Relaxed crystal structures

La2GaN2 (P4/nmm), relaxed in r2SCAN:
{"group": "P4/nmm", "origin": 2, "cell": {"a": 3.781, "c": 12.8}, "sites": [["Ga", "2c", 0.25, 0.25, 0.0424], ["N", "2c", 0.25, 0.25, 0.1955], ["La", "2c", 0.25, 0.25, 0.7993], ["La", "2c", 0.25, 0.25, 0.3996], ["N", "2c", 0.25, 0.25, 0.6048]]}

La2GaN2 (P21/m), relaxed in r2SCAN:
{"group": "P2_1/m", "cell": {"a": 3.748, "b": 3.933, "c": 12.59, "beta": 82.93}, "sites": [["Ga", "2e", 0.4152, 0.25, 0.0487], ["N", "2e", 0.3796, 0.25, 0.2019], ["La", "2e", 0.124, 0.25, 0.8083], ["La", "2e", 0.2936, 0.25, 0.397], ["N", "2e", 0.2136, 0.25, 0.6089]]}

LaRuGaN (P4/nmm), relaxed in PBEsol:
{"group": "P4/nmm", "origin": 2, "cell": {"a": 3.825, "c": 9.135}, "sites": [["Ru", "2a", 0.75, 0.25, 0], ["Ga", "2c", 0.25, 0.25, 0.1725], ["N", "2c", 0.25, 0.25, 0.3842], ["La", "2c", 0.25, 0.25, 0.6434]]}

CsIr4Ga4 (P4/mmm), relaxed in PBEsol:
{"group": "P4/mmm", "cell": {"a": 4.161, "c": 10.029}, "sites": [["Cs", "1a", 0, 0, 0], ["Ga", "2h", 0.5, 0.5, 0.2112], ["Ir", "4i", 0, 0.5, 0.3469], ["Ga", "1b", 0, 0, 0.5], ["Ga", "1d", 0.5, 0.5, 0.5]]}

CsIr4Ga2Si2 (P4/mmm), relaxed in r2SCAN:
{"group": "P4/mmm", "cell": {"a": 4.098, "c": 10.383}, "sites": [["Cs", "1a", 0, 0, 0], ["Si", "2h", 0.5, 0.5, 0.226], ["Ir", "4i", 0, 0.5, 0.3424], ["Ga", "1b", 0, 0, 0.5], ["Ga", "1d", 0.5, 0.5, 0.5]]}

CsRu4Ga2Sb2 (P4/mmm), relaxed in PBEsol:
{"group": "P4/mmm", "cell": {"a": 4.145, "c": 10.857}, "sites": [["Cs", "1a", 0, 0, 0], ["Sb", "2h", 0.5, 0.5, 0.2111], ["Ru", "4i", 0, 0.5, 0.359], ["Ga", "1b", 0, 0, 0.5], ["Ga", "1d", 0.5, 0.5, 0.5]]}

Ac2GaN2 (Cmcm), relaxed in r2SCAN:
{"group": "Cmcm", "cell": {"a": 3.91, "b": 25.667, "c": 4.077}, "sites": [["Ga", "4c", 0, 0.0235, 0.25], ["Ac", "4c", 0, 0.1977, 0.25], ["Ac", "4c", 0, 0.4077, 0.25], ["N", "4c", 0, 0.0985, 0.25], ["N", "4c", 0, 0.3053, 0.25]]}

AcGaThN2 (P21/m), relaxed in r2SCAN:
{"group": "P2_1/m", "cell": {"a": 3.786, "b": 3.905, "c": 12.783, "beta": 82.78}, "sites": [["Ga", "2e", 0.3717, 0.25, 0.0436], ["N", "2e", 0.402, 0.25, 0.1957], ["Th", "2e", 0.1207, 0.25, 0.8181], ["Ac", "2e", 0.2961, 0.25, 0.3905], ["N", "2e", 0.1946, 0.25, 0.6345]]}

LaAc2GaN3 (Cmc21), relaxed in r2SCAN:
{"group": "Cmc2_1", "cell": {"a": 3.905, "b": 35.726, "c": 4.046}, "sites": [["Ga", "4a", 0, 0.0169, 0.25], ["N", "4a", 0, 0.0708, 0.2511], ["Ac", "4a", 0, 0.1423, 0.2311], ["N", "4a", 0, 0.216, 0.3376], ["La", "4a", 0, 0.2849, 0.2098], ["N", "4a", 0, 0.359, 0.2738], ["Ac", "4a", 0, 0.4339, 0.2503]]}

LaAc2GaN3 (P21), relaxed in PBEsol:
{"group": "P2_1", "cell": {"a": 7.655, "b": 3.982, "c": 17.951, "beta": 96.12}, "sites": [["La", "2a", 0.1425, 0.0042, 0.0692], ["La", "2a", 0.3577, 0.5, 0.9299], ["Ga", "2a", 0.0596, 0.0363, 0.5342], ["Ga", "2a", 0.4575, 0.0363, 0.5342], ["Ac", "2a", 0.0672, 0.0217, 0.7848], ["Ac", "2a", 0.2178, 0.036, 0.371], ["Ac", "2a", 0.2851, 0.5368, 0.6405], ["Ac", "2a", 0.4249, 0.5213, 0.2152], ["N", "2a", 0.0343, 0.0369, 0.6422], ["N", "2a", 0.1063, 0.1193, 0.9324], ["N", "2a", 0.18, 0.0525, 0.2203], ["N", "2a", 0.3209, 0.5596, 0.7845], ["N", "2a", 0.3901, 0.6202, 0.0678], ["N", "2a", 0.4632, 0.537, 0.3578]]}

LaAc2GaN3 (P21), relaxed in r2SCAN:
{"group": "P2_1", "cell": {"a": 7.749, "b": 4.023, "c": 18.084, "beta": 96.15}, "sites": [["La", "2a", 0.1426, 0.0042, 0.0691], ["La", "2a", 0.3578, 0.5014, 0.9298], ["Ga", "2a", 0.0566, 0.0406, 0.5337], ["Ga", "2a", 0.4602, 0.0406, 0.5337], ["Ac", "2a", 0.0674, 0.0245, 0.7844], ["Ac", "2a", 0.2179, 0.0403, 0.3717], ["Ac", "2a", 0.2847, 0.5411, 0.6388], ["Ac", "2a", 0.4252, 0.5244, 0.2156], ["N", "2a", 0.0334, 0.0417, 0.6413], ["N", "2a", 0.1067, 0.1223, 0.9321], ["N", "2a", 0.1798, 0.0594, 0.2195], ["N", "2a", 0.3209, 0.5658, 0.7839], ["N", "2a", 0.3906, 0.6224, 0.068], ["N", "2a", 0.4628, 0.5417, 0.3588]]}

LaAc2GaN3 (R-3m), relaxed in r2SCAN:
{"group": "R-3m", "cell": {"a": 4.455, "c": 54.227}, "sites": [["Ac", "6c", 0, 0, 0.0409], ["N", "6c", 0, 0, 0.0905], ["La", "6c", 0, 0, 0.1431], ["N", "6c", 0, 0, 0.1885], ["Ac", "6c", 0, 0, 0.2411], ["N", "6c", 0, 0, 0.2891], ["Ga", "6c", 0, 0, 0.3274]]}
